Relaxed structures: Co7Ge

In Co7Ge, every Co atom was replaced by Ni or Rh. Each began in the structure of Co7Ge, and the atoms and the lattice relaxed within its symmetry.

Ni7Ge (Pmm2), spin-polarized, relaxed in r2SCAN (VASP) (doubtful):
{"group": "Pmm2", "cell": {"a": 4.056, "b": 4.97, "c": 4.288}, "sites": [["Ge", "1d", 0.5, 0.5, 0.6661], ["Ni", "1a", 0, 0, 0.0051], ["Ni", "1b", 0, 0.5, 0.0018], ["Ni", "1c", 0.5, 0, 0.6673], ["Ni", "2g", 0, 0.2453, 0.4974], ["Ni", "2h", 0.5, 0.2473, 0.1665]]}

Rh7Ge (Pmm2), held on the lattice of Co7Ge, relaxed in PBEsol (GPAW):
{"group": "Pmm2", "cell": {"a": 4.025, "b": 4.97, "c": 4.291}, "sites": [["Ge", "1d", 0.5, 0.5, 0.6648], ["Rh", "1a", 0, 0, 0.0039], ["Rh", "1b", 0, 0.5, 0.0006], ["Rh", "1c", 0.5, 0, 0.6683], ["Rh", "2g", 0, 0.2497, 0.5003], ["Rh", "2h", 0.5, 0.2506, 0.165]]}

Rh7Ge (Pmm2), held on the lattice of Co7Ge, relaxed in r2SCAN (VASP):
{"group": "Pmm2", "cell": {"a": 4.067, "b": 4.982, "c": 4.346}, "sites": [["Ge", "1d", 0.5, 0.5, 0.6658], ["Rh", "1a", 0, 0, 0.0037], ["Rh", "1b", 0, 0.5, 0.9993], ["Rh", "1c", 0.5, 0, 0.6692], ["Rh", "2g", 0, 0.2497, 0.4994], ["Rh", "2h", 0.5, 0.2505, 0.1658]]}
